Relaxed structures from a DFT study of interstitial H near the interface of pseudomorphic Al0.25Ga0.75N on GaN(0001)

They can include metastable forms and reference structures, such as a clean host or a free molecule. Learned potentials proposed many of the starting structures, and made any amorphous part.

A periodic cell (Al20Ga140HN160, charge +1), relaxed in HSE06:
321
Lattice="12.7344 0 0 0 11.0283 0 0 0 25.7721" pbc="T T T"
N -0.001 1.838 0.709
N 3.183 1.836 0.664
N 6.367 1.839 0.708
N 9.55 1.836 0.664
N 1.589 4.592 0.709
N 4.777 4.592 0.709
N 7.957 4.592 0.709
N 11.144 4.592 0.709
N -0.001 7.351 0.666
N 3.183 7.353 0.709
N 6.367 7.351 0.665
N 9.55 7.353 0.709
N 1.593 10.107 0.71
N 4.773 10.107 0.709
N 7.96 10.107 0.709
N 11.14 10.107 0.71
Ga 1.596 0.92 1.334
Ga 4.77 0.921 1.333
Ga 7.963 0.921 1.333
Ga 11.137 0.92 1.334
Ga -0.001 3.674 1.347
Ga 3.183 3.669 1.334
Ga 6.366 3.674 1.347
Ga 9.55 3.669 1.334
Ga 1.586 6.434 1.335
Ga 4.78 6.434 1.334
Ga 7.953 6.434 1.334
Ga 11.146 6.434 1.335
Ga -0.001 9.183 1.335
Ga 3.183 9.189 1.347
Ga 6.366 9.184 1.334
Ga 9.55 9.189 1.347
N 1.593 0.92 3.29
N 4.773 0.92 3.289
N 7.96 0.92 3.289
N 11.14 0.92 3.29
N -0.001 3.676 3.298
N 3.183 3.674 3.289
N 6.366 3.676 3.297
N 9.55 3.674 3.289
N 1.589 6.434 3.29
N 4.776 6.434 3.289
N 7.957 6.434 3.289
N 11.144 6.434 3.29
N -0.001 9.188 3.291
N 3.183 9.19 3.298
N 6.366 9.188 3.289
N 9.55 9.19 3.298
Ga -0.001 1.837 3.925
Ga 3.183 1.838 3.928
Ga 6.367 1.837 3.925
Ga 9.55 1.838 3.928
Ga 1.592 4.595 3.925
Ga 4.774 4.595 3.925
Ga 7.959 4.595 3.925
Ga 11.141 4.595 3.925
Ga -0.001 7.352 3.929
Ga 3.183 7.351 3.925
Ga 6.367 7.352 3.928
Ga 9.55 7.351 3.925
Ga 1.59 10.11 3.925
Ga 4.776 10.11 3.924
Ga 7.957 10.11 3.925
Ga 11.143 10.11 3.925
N -0.001 1.839 5.882
N 3.183 1.839 5.884
N 6.367 1.838 5.882
N 9.55 1.839 5.884
N 1.592 4.596 5.883
N 4.775 4.596 5.882
N 7.959 4.596 5.882
N 11.142 4.596 5.883
N -0.001 7.353 5.886
N 3.183 7.352 5.883
N 6.367 7.353 5.883
N 9.55 7.352 5.883
N 1.591 10.111 5.883
N 4.776 10.111 5.881
N 7.958 10.111 5.881
N 11.143 10.111 5.883
Ga 1.591 0.921 6.514
Ga 4.775 0.92 6.514
Ga 7.958 0.92 6.514
Ga 11.142 0.921 6.514
Ga -0.001 3.677 6.513
Ga 3.184 3.677 6.514
Ga 6.367 3.677 6.514
Ga 9.549 3.677 6.514
Ga 1.592 6.434 6.515
Ga 4.775 6.433 6.513
Ga 7.958 6.433 6.513
Ga 11.141 6.434 6.515
Ga -0.001 9.192 6.514
Ga 3.184 9.191 6.513
Ga 6.367 9.191 6.514
Ga 9.549 9.191 6.513
N 1.591 0.923 8.473
N 4.775 0.921 8.473
N 7.958 0.921 8.473
N 11.142 0.923 8.473
N -0.001 3.678 8.475
N 3.184 3.678 8.472
N 6.367 3.678 8.475
N 9.549 3.678 8.472
N 1.592 6.435 8.475
N 4.776 6.434 8.472
N 7.958 6.434 8.472
N 11.142 6.435 8.475
N -0.001 9.193 8.475
N 3.184 9.193 8.473
N 6.367 9.192 8.472
N 9.549 9.193 8.473
Ga -0.001 1.839 9.104
Ga 3.184 1.84 9.101
Ga 6.367 1.839 9.104
Ga 9.549 1.84 9.101
Ga 1.593 4.595 9.101
Ga 4.775 4.598 9.103
Ga 7.959 4.598 9.103
Ga 11.14 4.595 9.101
Ga -0.001 7.354 9.099
Ga 3.186 7.354 9.099
Ga 6.367 7.354 9.1
Ga 9.547 7.354 9.099
Ga 1.593 10.114 9.099
Ga 4.777 10.113 9.103
Ga 7.956 10.113 9.103
Ga 11.14 10.114 9.099
N 0 1.839 11.068
N 3.185 1.841 11.06
N 6.367 1.838 11.065
N 9.549 1.841 11.06
N 1.595 4.596 11.064
N 4.773 4.599 11.065
N 7.96 4.599 11.065
N 11.139 4.596 11.064
N 0 7.357 11.066
N 3.188 7.354 11.061
N 6.367 7.355 11.059
N 9.546 7.354 11.062
N 1.594 10.118 11.062
N 4.779 10.114 11.065
N 7.955 10.114 11.065
N 11.14 10.117 11.062
Ga 1.595 0.927 11.694
Ga 4.775 0.923 11.697
Ga 7.959 0.923 11.696
Ga 11.138 0.927 11.694
Ga -0.001 3.68 11.686
Ga 3.187 3.675 11.695
Ga 6.367 3.678 11.685
Ga 9.547 3.676 11.695
Ga 1.599 6.434 11.678
Ga 4.78 6.436 11.694
Ga 7.954 6.436 11.694
Ga 11.134 6.434 11.678
Ga 0 9.205 11.671
Ga 3.187 9.194 11.681
Ga 6.367 9.191 11.696
Ga 9.547 9.194 11.681
N -0.001 3.684 13.645
N 6.367 3.678 13.639
N 1.565 6.457 13.65
N -0.001 9.183 13.647
N 3.184 9.193 13.638
N 9.549 9.193 13.638
N 1.622 0.942 13.664
N 4.745 0.939 13.662
N 7.988 0.939 13.662
N 11.112 0.942 13.664
N 3.185 3.645 13.664
N 9.549 3.645 13.664
N 4.806 6.452 13.662
N 7.928 6.452 13.662
N 11.168 6.457 13.65
N 6.367 9.158 13.662
Al 0 7.387 14.133
Ga 0 1.844 14.274
Al 3.187 1.84 14.259
Ga 6.367 1.842 14.275
Al 9.547 1.84 14.259
Ga 1.599 4.596 14.265
Ga 4.78 4.596 14.275
Ga 7.954 4.596 14.275
Ga 11.135 4.596 14.265
Ga 3.19 7.358 14.265
Al 6.367 7.356 14.258
Ga 9.543 7.358 14.265
Ga 1.601 10.117 14.259
Ga 4.777 10.113 14.273
Ga 7.956 10.113 14.273
Ga 11.132 10.117 14.259
H 0 6.208 15.837
N 0 7.208 16.095
N 3.181 1.831 16.158
N 9.553 1.831 16.158
N 0 1.872 16.236
N 6.367 1.873 16.234
N 1.561 4.593 16.24
N 4.804 4.576 16.236
N 7.929 4.576 16.236
N 11.172 4.593 16.24
N 3.211 7.396 16.232
N 6.367 7.357 16.156
N 9.522 7.396 16.232
N 1.616 10.067 16.227
N 4.745 10.095 16.233
N 7.988 10.095 16.233
N 11.117 10.067 16.227
Ga 1.601 0.927 16.841
Ga 4.773 0.923 16.841
Ga 7.961 0.923 16.841
Ga 11.133 0.927 16.841
Al -0.001 3.672 16.848
Ga 3.191 3.655 16.841
Al 6.367 3.672 16.837
Ga 9.542 3.655 16.841
Ga 4.807 6.433 16.844
Ga 7.927 6.432 16.844
Al 3.199 9.193 16.841
Ga 6.367 9.185 16.841
Al 9.534 9.193 16.841
Ga 1.725 6.415 16.916
Ga 11.009 6.415 16.916
Ga -0.001 9.263 16.87
N -0.001 3.672 18.734
N 6.366 3.674 18.728
N 3.185 9.185 18.729
N 9.548 9.185 18.729
N 1.622 0.927 18.793
N 4.743 0.935 18.796
N 7.991 0.935 18.796
N 11.111 0.927 18.793
N 3.181 3.633 18.795
N 9.552 3.633 18.795
N 1.57 6.449 18.822
N 4.809 6.448 18.799
N 7.925 6.448 18.799
N 11.163 6.449 18.822
N -0.001 9.13 18.782
N 6.367 9.149 18.797
Ga -0.001 1.837 19.41
Al 3.185 1.831 19.405
Ga 6.367 1.844 19.408
Al 9.549 1.831 19.405
Ga 1.587 4.573 19.423
Ga 4.783 4.586 19.41
Ga 7.95 4.586 19.41
Ga 11.146 4.573 19.423
Al 0 7.339 19.417
Ga 3.202 7.365 19.432
Al 6.367 7.35 19.41
Ga 9.531 7.365 19.432
Ga 1.608 10.099 19.413
Ga 4.773 10.106 19.409
Ga 7.96 10.106 19.409
Ga 11.125 10.099 19.413
N 3.182 1.833 21.291
N 9.552 1.833 21.291
N 0 7.347 21.294
N 6.367 7.349 21.295
N -0.001 1.87 21.36
N 6.367 1.872 21.361
N 1.559 4.572 21.368
N 4.806 4.573 21.362
N 7.927 4.573 21.362
N 11.174 4.572 21.368
N 3.186 7.387 21.373
N 9.548 7.387 21.373
N 1.621 10.084 21.36
N 4.742 10.087 21.361
N 7.991 10.088 21.361
N 11.112 10.084 21.36
Ga 1.599 0.92 21.973
Ga 4.768 0.921 21.971
Ga 7.965 0.921 21.971
Ga 11.134 0.92 21.973
Al -0.001 3.67 21.977
Ga 3.185 3.661 21.975
Al 6.366 3.672 21.972
Ga 9.548 3.661 21.975
Ga 1.585 6.433 21.978
Ga 4.786 6.432 21.978
Ga 7.947 6.432 21.978
Ga 11.148 6.433 21.978
Ga -0.001 9.176 21.978
Al 3.185 9.189 21.978
Ga 6.367 9.178 21.973
Al 9.548 9.189 21.978
N 1.625 0.935 23.923
N 4.74 0.936 23.923
N 7.993 0.937 23.923
N 11.108 0.935 23.923
N 3.183 3.633 23.925
N 9.55 3.633 23.925
N -0.001 3.672 23.864
N 6.366 3.674 23.861
N 1.557 6.45 23.927
N 4.809 6.45 23.927
N 7.924 6.45 23.927
N 11.176 6.45 23.927
N -0.001 9.148 23.926
N 6.366 9.148 23.924
N 3.182 9.189 23.864
N 9.55 9.189 23.864
Ga -0.001 1.84 24.532
Al 3.183 1.835 24.54
Ga 6.367 1.841 24.53
Al 9.55 1.835 24.54
Ga 1.587 4.589 24.533
Ga 4.78 4.589 24.533
Ga 7.953 4.589 24.533
Ga 11.146 4.589 24.533
Al -0.001 7.349 24.543
Ga 3.184 7.355 24.533
Al 6.367 7.35 24.542
Ga 9.55 7.355 24.533
Ga 1.596 10.104 24.534
Ga 4.771 10.105 24.532
Ga 7.962 10.105 24.532
Ga 11.137 10.104 24.534

A periodic cell (Al20Ga140HN160, net moment 1 μB), relaxed in HSE06:
321
Lattice="12.7344 0 0 0 11.0283 0 0 0 25.7721" pbc="T T T"
N -0.001 1.842 0.708
N 3.183 1.839 0.664
N 6.367 1.842 0.708
N 9.55 1.839 0.664
N 1.589 4.595 0.708
N 4.777 4.595 0.708
N 7.956 4.595 0.708
N 11.144 4.595 0.708
N -0.001 7.354 0.663
N 3.183 7.356 0.708
N 6.367 7.354 0.664
N 9.55 7.356 0.708
N 1.593 10.11 0.708
N 4.773 10.11 0.708
N 7.96 10.11 0.708
N 11.14 10.11 0.708
Ga 1.596 0.923 1.331
Ga 4.77 0.923 1.332
Ga 7.963 0.923 1.332
Ga 11.137 0.923 1.331
Ga -0.001 3.678 1.344
Ga 3.183 3.672 1.331
Ga 6.366 3.677 1.344
Ga 9.55 3.672 1.331
Ga 1.586 6.437 1.331
Ga 4.779 6.437 1.331
Ga 7.954 6.437 1.331
Ga 11.147 6.437 1.331
Ga -0.001 9.186 1.331
Ga 3.183 9.192 1.344
Ga 6.366 9.186 1.332
Ga 9.55 9.192 1.344
N 1.593 0.921 3.288
N 4.773 0.921 3.288
N 7.96 0.921 3.288
N 11.14 0.921 3.288
N -0.001 3.677 3.296
N 3.183 3.675 3.288
N 6.366 3.677 3.296
N 9.55 3.675 3.288
N 1.589 6.436 3.288
N 4.776 6.436 3.288
N 7.956 6.435 3.288
N 11.143 6.436 3.288
N -0.001 9.189 3.288
N 3.183 9.192 3.296
N 6.366 9.19 3.288
N 9.55 9.192 3.296
Ga -0.001 1.838 3.925
Ga 3.183 1.839 3.928
Ga 6.367 1.838 3.926
Ga 9.55 1.839 3.928
Ga 1.592 4.597 3.925
Ga 4.774 4.597 3.925
Ga 7.959 4.597 3.925
Ga 11.141 4.597 3.925
Ga -0.001 7.354 3.928
Ga 3.183 7.353 3.925
Ga 6.367 7.354 3.928
Ga 9.55 7.353 3.925
Ga 1.59 10.111 3.925
Ga 4.776 10.111 3.925
Ga 7.957 10.111 3.925
Ga 11.143 10.111 3.925
N -0.001 1.838 5.881
N 3.183 1.839 5.883
N 6.367 1.839 5.882
N 9.55 1.839 5.883
N 1.592 4.596 5.881
N 4.775 4.596 5.881
N 7.959 4.596 5.881
N 11.141 4.596 5.881
N -0.001 7.353 5.883
N 3.183 7.353 5.881
N 6.367 7.354 5.883
N 9.55 7.353 5.881
N 1.591 10.111 5.881
N 4.775 10.111 5.881
N 7.958 10.111 5.881
N 11.142 10.111 5.881
Ga 1.591 0.919 6.517
Ga 4.775 0.92 6.518
Ga 7.958 0.92 6.518
Ga 11.142 0.919 6.517
Ga -0.001 3.677 6.516
Ga 3.183 3.677 6.517
Ga 6.367 3.677 6.518
Ga 9.55 3.677 6.517
Ga 1.592 6.434 6.516
Ga 4.775 6.434 6.517
Ga 7.958 6.434 6.517
Ga 11.141 6.434 6.516
Ga -0.001 9.192 6.517
Ga 3.183 9.192 6.517
Ga 6.367 9.192 6.518
Ga 9.55 9.192 6.517
N 1.592 0.919 8.473
N 4.775 0.92 8.474
N 7.958 0.92 8.474
N 11.141 0.919 8.473
N -0.001 3.676 8.474
N 3.184 3.677 8.473
N 6.367 3.677 8.476
N 9.549 3.677 8.473
N 1.592 6.434 8.472
N 4.776 6.434 8.472
N 7.957 6.434 8.472
N 11.141 6.434 8.472
N -0.001 9.192 8.472
N 3.183 9.193 8.474
N 6.367 9.192 8.473
N 9.55 9.193 8.474
Ga -0.001 1.836 9.107
Ga 3.183 1.839 9.108
Ga 6.367 1.838 9.111
Ga 9.55 1.839 9.108
Ga 1.593 4.596 9.107
Ga 4.774 4.597 9.111
Ga 7.96 4.597 9.111
Ga 11.14 4.596 9.107
Ga -0.001 7.354 9.104
Ga 3.185 7.353 9.106
Ga 6.367 7.353 9.107
Ga 9.548 7.353 9.106
Ga 1.59 10.11 9.111
Ga 4.776 10.111 9.111
Ga 7.957 10.111 9.111
Ga 11.143 10.11 9.111
N 0 1.831 11.063
N 3.183 1.839 11.063
N 6.367 1.837 11.068
N 9.551 1.839 11.063
N 1.595 4.597 11.063
N 4.772 4.598 11.068
N 7.961 4.598 11.068
N 11.139 4.597 11.063
N 0 7.353 11.057
N 3.188 7.353 11.061
N 6.367 7.354 11.062
N 9.545 7.353 11.061
N 1.589 10.11 11.068
N 4.778 10.113 11.068
N 7.956 10.113 11.068
N 11.145 10.109 11.068
Ga 1.593 0.919 11.706
Ga 4.773 0.922 11.706
Ga 7.96 0.922 11.706
Ga 11.14 0.919 11.706
Ga -0.001 3.673 11.684
Ga 3.182 3.675 11.706
Ga 6.367 3.678 11.695
Ga 9.551 3.675 11.706
Ga 1.594 6.438 11.693
Ga 4.778 6.436 11.705
Ga 7.956 6.436 11.705
Ga 11.139 6.438 11.693
Ga 0 9.185 11.709
Ga 3.184 9.192 11.694
Ga 6.367 9.19 11.706
Ga 9.549 9.192 11.694
N -0.001 3.658 13.627
N 6.367 3.678 13.643
N 1.584 6.462 13.646
N 11.15 6.463 13.646
N 3.186 9.194 13.643
N 9.547 9.194 13.643
N 1.623 0.933 13.667
N 4.746 0.939 13.667
N 7.988 0.939 13.667
N 11.111 0.932 13.667
N 3.182 3.642 13.668
N 9.551 3.642 13.668
N 4.809 6.452 13.666
N 7.925 6.451 13.666
N -0.001 9.147 13.671
N 6.367 9.158 13.667
Ga 0 1.833 14.281
Al 3.183 1.839 14.27
Ga 6.367 1.843 14.284
Al 9.551 1.839 14.27
Ga 1.585 4.598 14.277
Ga 4.776 4.596 14.283
Ga 7.957 4.596 14.283
Ga 11.148 4.598 14.278
Al 0 7.334 14.27
Ga 3.191 7.359 14.28
Al 6.367 7.354 14.27
Ga 9.542 7.359 14.28
Ga 1.592 10.104 14.284
Ga 4.775 10.112 14.284
Ga 7.959 10.112 14.284
Ga 11.141 10.104 14.284
H 0 5.559 15.166
N 3.187 1.838 16.166
N 9.547 1.838 16.166
N 0 1.875 16.24
N 6.367 1.874 16.242
N 4.808 4.58 16.241
N 7.925 4.579 16.241
N 0 7.373 16.186
N 3.185 7.39 16.24
N 6.367 7.354 16.166
N 9.549 7.39 16.24
N 1.624 10.097 16.242
N 4.746 10.092 16.241
N 7.988 10.093 16.241
N 11.11 10.097 16.242
N 1.577 4.571 16.257
N 11.156 4.571 16.257
Ga 1.6 0.928 16.845
Ga 4.769 0.922 16.845
Ga 7.964 0.922 16.845
Ga 11.133 0.928 16.845
Al -0.001 3.675 16.846
Al 6.367 3.677 16.841
Ga 4.783 6.439 16.845
Ga 7.95 6.439 16.845
Al 3.184 9.193 16.841
Ga 6.367 9.182 16.845
Al 9.55 9.193 16.841
Ga 3.197 3.662 16.852
Ga 9.536 3.662 16.852
Ga 1.592 6.442 16.854
Ga 11.141 6.443 16.854
Ga -0.001 9.203 16.854
N -0.001 3.678 18.737
N 6.366 3.678 18.734
N 3.183 9.192 18.734
N 9.55 9.192 18.734
N 1.624 0.941 18.803
N 4.743 0.939 18.803
N 7.99 0.939 18.803
N 11.109 0.941 18.803
N 3.187 3.639 18.808
N 9.546 3.639 18.808
N 1.56 6.454 18.808
N 4.807 6.454 18.803
N 7.926 6.453 18.803
N 11.173 6.455 18.808
N -0.001 9.159 18.809
N 6.367 9.154 18.802
Ga -0.001 1.847 19.408
Al 3.184 1.838 19.408
Ga 6.367 1.847 19.407
Al 9.549 1.838 19.408
Ga 1.586 4.592 19.408
Ga 4.783 4.594 19.409
Ga 7.95 4.593 19.409
Ga 11.147 4.592 19.408
Al 0 7.356 19.407
Ga 3.185 7.363 19.409
Al 6.367 7.354 19.406
Ga 9.549 7.363 19.409
Ga 1.6 10.109 19.41
Ga 4.769 10.107 19.407
Ga 7.964 10.107 19.407
Ga 11.133 10.109 19.41
N 3.184 1.839 21.297
N 9.55 1.839 21.297
N 0 7.354 21.297
N 6.367 7.354 21.296
N -0.001 1.877 21.366
N 6.367 1.877 21.365
N 1.559 4.578 21.366
N 4.808 4.579 21.367
N 7.925 4.578 21.367
N 11.174 4.578 21.366
N 3.184 7.392 21.366
N 9.55 7.392 21.366
N 1.624 10.093 21.367
N 4.743 10.092 21.365
N 7.99 10.092 21.365
N 11.109 10.093 21.367
Ga 1.599 0.925 21.97
Ga 4.768 0.924 21.969
Ga 7.965 0.925 21.969
Ga 11.134 0.925 21.97
Al -0.001 3.678 21.97
Ga 3.183 3.669 21.969
Al 6.366 3.677 21.971
Ga 9.55 3.669 21.969
Ga 1.584 6.439 21.968
Ga 4.783 6.439 21.97
Ga 7.95 6.439 21.97
Ga 11.149 6.439 21.969
Ga -0.001 9.184 21.969
Al 3.183 9.192 21.971
Ga 6.367 9.183 21.969
Al 9.55 9.192 21.971
N 1.625 0.941 23.926
N 4.74 0.94 23.925
N 7.992 0.94 23.925
N 11.108 0.94 23.926
N 3.183 3.638 23.925
N 9.55 3.638 23.925
N -0.001 3.678 23.863
N 6.366 3.677 23.864
N 1.557 6.454 23.925
N 4.809 6.455 23.926
N 7.924 6.454 23.926
N 11.176 6.455 23.925
N -0.001 9.152 23.925
N 3.183 9.192 23.863
N 6.366 9.152 23.925
N 9.55 9.192 23.863
Ga -0.001 1.845 24.528
Al 3.183 1.84 24.537
Ga 6.367 1.844 24.528
Al 9.55 1.84 24.537
Ga 1.587 4.594 24.527
Ga 4.779 4.594 24.527
Ga 7.954 4.594 24.527
Ga 11.146 4.594 24.527
Al -0.001 7.354 24.536
Ga 3.183 7.359 24.527
Al 6.367 7.354 24.537
Ga 9.55 7.359 24.527
Ga 1.596 10.108 24.527
Ga 4.771 10.108 24.528
Ga 7.963 10.108 24.528
Ga 11.137 10.108 24.527

A periodic cell (Al20Ga140HN160, charge -1), relaxed in HSE06:
321
Lattice="12.7344 0 0 0 11.0283 0 0 0 25.7721" pbc="T T T"
N -0.001 1.842 0.708
N 3.184 1.84 0.663
N 6.367 1.842 0.708
N 9.55 1.84 0.663
N 1.589 4.595 0.707
N 4.777 4.596 0.708
N 7.956 4.596 0.708
N 11.144 4.595 0.707
N -0.001 7.354 0.662
N 3.183 7.356 0.707
N 6.367 7.354 0.664
N 9.55 7.356 0.707
N 1.593 10.11 0.707
N 4.773 10.11 0.708
N 7.96 10.11 0.708
N 11.14 10.11 0.707
Ga 1.596 0.923 1.33
Ga 4.77 0.923 1.331
Ga 7.963 0.923 1.331
Ga 11.137 0.923 1.33
Ga -0.001 3.678 1.343
Ga 3.183 3.672 1.33
Ga 6.366 3.677 1.344
Ga 9.55 3.672 1.33
Ga 1.586 6.437 1.329
Ga 4.779 6.437 1.33
Ga 7.954 6.437 1.33
Ga 11.147 6.437 1.329
Ga -0.001 9.186 1.329
Ga 3.183 9.192 1.343
Ga 6.366 9.187 1.331
Ga 9.55 9.192 1.343
N 1.593 0.922 3.286
N 4.773 0.922 3.287
N 7.959 0.922 3.287
N 11.14 0.922 3.286
N -0.001 3.677 3.294
N 3.183 3.675 3.286
N 6.366 3.677 3.295
N 9.55 3.675 3.286
N 1.59 6.436 3.285
N 4.777 6.435 3.286
N 7.956 6.435 3.286
N 11.143 6.436 3.285
N -0.001 9.19 3.285
N 3.184 9.192 3.294
N 6.366 9.19 3.287
N 9.549 9.192 3.294
Ga -0.001 1.838 3.926
Ga 3.183 1.839 3.929
Ga 6.367 1.839 3.929
Ga 9.55 1.839 3.929
Ga 1.592 4.596 3.924
Ga 4.774 4.596 3.926
Ga 7.959 4.596 3.926
Ga 11.141 4.596 3.924
Ga -0.001 7.354 3.927
Ga 3.183 7.353 3.925
Ga 6.367 7.354 3.929
Ga 9.55 7.353 3.925
Ga 1.59 10.111 3.924
Ga 4.776 10.112 3.927
Ga 7.957 10.112 3.927
Ga 11.143 10.111 3.924
N -0.001 1.836 5.879
N 3.184 1.838 5.881
N 6.367 1.84 5.883
N 9.55 1.838 5.881
N 1.592 4.595 5.877
N 4.776 4.596 5.878
N 7.958 4.596 5.878
N 11.141 4.595 5.877
N -0.001 7.354 5.877
N 3.185 7.354 5.878
N 6.367 7.355 5.88
N 9.549 7.354 5.878
N 1.591 10.11 5.876
N 4.776 10.113 5.88
N 7.957 10.113 5.88
N 11.142 10.11 5.876
Ga 1.592 0.918 6.521
Ga 4.775 0.921 6.525
Ga 7.958 0.921 6.525
Ga 11.141 0.918 6.521
Ga -0.001 3.676 6.517
Ga 3.184 3.677 6.52
Ga 6.367 3.678 6.525
Ga 9.549 3.677 6.52
Ga 1.592 6.434 6.516
Ga 4.776 6.433 6.519
Ga 7.957 6.433 6.519
Ga 11.141 6.434 6.516
Ga -0.001 9.193 6.518
Ga 3.183 9.194 6.519
Ga 6.367 9.193 6.522
Ga 9.55 9.194 6.519
N 1.595 0.916 8.471
N 4.775 0.923 8.476
N 7.958 0.923 8.476
N 11.139 0.916 8.471
N -0.001 3.673 8.467
N 3.185 3.675 8.469
N 6.367 3.679 8.479
N 9.548 3.675 8.469
N 1.594 6.435 8.463
N 4.778 6.431 8.467
N 7.955 6.431 8.467
N 11.139 6.435 8.463
N -0.001 9.193 8.466
N 3.184 9.196 8.47
N 6.367 9.193 8.473
N 9.549 9.196 8.47
Ga -0.001 1.83 9.108
Ga 3.181 1.841 9.12
Ga 6.367 1.84 9.121
Ga 9.552 1.841 9.12
Ga 1.593 4.595 9.108
Ga 4.771 4.596 9.122
Ga 7.962 4.596 9.122
Ga 11.14 4.595 9.108
Ga -0.001 7.353 9.104
Ga 3.189 7.355 9.103
Ga 6.367 7.353 9.113
Ga 9.544 7.355 9.103
Ga 1.588 10.107 9.122
Ga 4.776 10.114 9.118
Ga 7.958 10.114 9.118
Ga 11.146 10.107 9.122
N 0 1.816 11.05
N 1.593 4.596 11.05
N 11.14 4.596 11.05
N 0 7.347 11.042
N 3.201 7.36 11.043
N 9.533 7.36 11.043
N 3.179 1.841 11.07
N 6.367 1.841 11.073
N 9.555 1.841 11.07
N 4.768 4.597 11.074
N 7.965 4.596 11.074
N 6.367 7.357 11.061
N 1.585 10.101 11.073
N 4.779 10.119 11.07
N 7.955 10.119 11.07
N 11.149 10.1 11.073
Ga 1.59 0.912 11.716
Ga 4.77 0.929 11.717
Ga 7.963 0.929 11.717
Ga 11.143 0.911 11.716
Ga -0.001 3.662 11.677
Ga 3.168 3.682 11.736
Ga 6.367 3.683 11.708
Ga 9.565 3.682 11.736
Ga 1.605 6.442 11.683
Ga 4.777 6.437 11.711
Ga 7.956 6.437 11.711
Ga 11.129 6.442 11.683
Ga 0 9.162 11.741
Ga 3.185 9.191 11.7
Ga 6.367 9.193 11.713
Ga 9.548 9.191 11.7
N -0.001 3.599 13.589
N 1.645 6.492 13.598
N 11.088 6.492 13.599
N 3.198 9.204 13.646
N 9.535 9.204 13.646
N 1.625 0.91 13.674
N 11.108 0.91 13.674
N 4.745 0.95 13.675
N 7.989 0.951 13.675
N 3.156 3.655 13.687
N 6.367 3.686 13.652
N 9.577 3.655 13.687
N 4.821 6.453 13.668
N 7.913 6.453 13.668
N -0.001 9.095 13.695
N 6.367 9.164 13.673
Ga 0 1.817 14.276
Al 3.17 1.851 14.275
Ga 6.367 1.853 14.289
Al 9.564 1.851 14.275
Ga 4.758 4.595 14.287
Ga 7.976 4.595 14.286
Ga 1.492 4.657 14.317
Ga 11.242 4.657 14.317
Al 0 7.192 14.322
Ga 3.204 7.366 14.273
Al 6.367 7.356 14.274
Ga 9.529 7.366 14.273
Ga 1.581 10.077 14.29
Ga 4.774 10.123 14.288
Ga 7.96 10.123 14.288
Ga 11.153 10.076 14.29
H -0.001 5.549 14.945
N 3.191 1.836 16.175
N 9.543 1.836 16.175
N 0 1.879 16.244
N 4.812 4.581 16.249
N 7.921 4.58 16.249
N 0 7.407 16.237
N 3.183 7.39 16.242
N 6.367 7.355 16.172
N 9.551 7.39 16.242
N 4.747 10.092 16.248
N 7.987 10.093 16.248
N 6.367 1.875 16.25
N 1.599 4.558 16.299
N 11.134 4.558 16.3
N 1.626 10.103 16.253
N 11.107 10.103 16.253
Ga 1.6 0.932 16.843
Ga 4.768 0.922 16.846
Ga 7.965 0.923 16.846
Ga 11.133 0.932 16.843
Al -0.001 3.687 16.847
Al 6.367 3.681 16.842
Ga 1.575 6.435 16.849
Ga 4.778 6.439 16.843
Ga 7.955 6.439 16.843
Ga 11.158 6.435 16.849
Al 3.18 9.191 16.841
Ga 6.367 9.182 16.845
Al 9.553 9.191 16.841
Ga 3.199 3.663 16.858
Ga 9.534 3.663 16.858
Ga -0.001 9.21 16.865
N -0.001 3.677 18.749
N 6.366 3.678 18.74
N 3.183 9.193 18.74
N 9.55 9.193 18.74
N 1.626 0.944 18.81
N 4.744 0.937 18.81
N 7.989 0.938 18.81
N 11.107 0.944 18.81
N 3.194 3.636 18.825
N 9.539 3.636 18.825
N 1.562 6.456 18.819
N 4.808 6.454 18.808
N 7.925 6.454 18.808
N 11.171 6.456 18.819
N -0.001 9.17 18.83
N 6.367 9.153 18.808
Ga -0.001 1.848 19.407
Al 3.186 1.839 19.411
Ga 6.367 1.848 19.406
Al 9.548 1.839 19.411
Ga 1.589 4.592 19.402
Ga 4.784 4.594 19.41
Ga 7.949 4.594 19.41
Ga 11.145 4.592 19.402
Al 0 7.359 19.403
Ga 3.183 7.362 19.407
Al 6.367 7.353 19.404
Ga 9.55 7.362 19.407
Ga 1.6 10.113 19.411
Ga 4.769 10.106 19.405
Ga 7.965 10.106 19.405
Ga 11.133 10.113 19.411
N 3.184 1.838 21.304
N 9.549 1.838 21.304
N 0 7.355 21.3
N 6.367 7.354 21.299
N -0.001 1.876 21.371
N 6.367 1.878 21.37
N 1.56 4.577 21.37
N 4.809 4.58 21.373
N 7.924 4.58 21.373
N 11.173 4.578 21.37
N 3.185 7.393 21.371
N 9.548 7.393 21.371
N 1.626 10.094 21.374
N 4.743 10.092 21.369
N 7.99 10.092 21.369
N 11.107 10.094 21.374
Ga 1.599 0.926 21.97
Ga 4.768 0.924 21.968
Ga 7.965 0.924 21.968
Ga 11.134 0.925 21.97
Al -0.001 3.678 21.966
Ga 3.183 3.67 21.966
Al 6.366 3.678 21.971
Ga 9.55 3.67 21.966
Ga 1.584 6.439 21.964
Ga 4.783 6.44 21.968
Ga 7.95 6.44 21.968
Ga 11.149 6.439 21.964
Ga -0.001 9.184 21.965
Al 3.184 9.192 21.97
Ga 6.367 9.183 21.966
Al 9.549 9.192 21.97
N 1.625 0.941 23.929
N 4.741 0.94 23.928
N 7.992 0.94 23.928
N 11.107 0.941 23.929
N 3.183 3.638 23.927
N 9.549 3.638 23.927
N -0.001 3.678 23.864
N 6.366 3.677 23.866
N 1.557 6.455 23.926
N 4.81 6.455 23.928
N 7.923 6.455 23.928
N 11.176 6.455 23.926
N -0.001 9.153 23.926
N 3.184 9.192 23.866
N 6.366 9.152 23.927
N 9.549 9.192 23.866
Ga -0.001 1.846 24.526
Al 3.183 1.84 24.535
Ga 6.367 1.844 24.527
Al 9.55 1.84 24.535
Ga 1.587 4.595 24.524
Ga 4.779 4.594 24.526
Ga 7.954 4.594 24.526
Ga 11.146 4.595 24.524
Al -0.001 7.354 24.533
Ga 3.183 7.359 24.525
Al 6.367 7.354 24.536
Ga 9.55 7.359 24.525
Ga 1.595 10.108 24.525
Ga 4.771 10.108 24.526
Ga 7.962 10.108 24.526
Ga 11.138 10.108 24.525
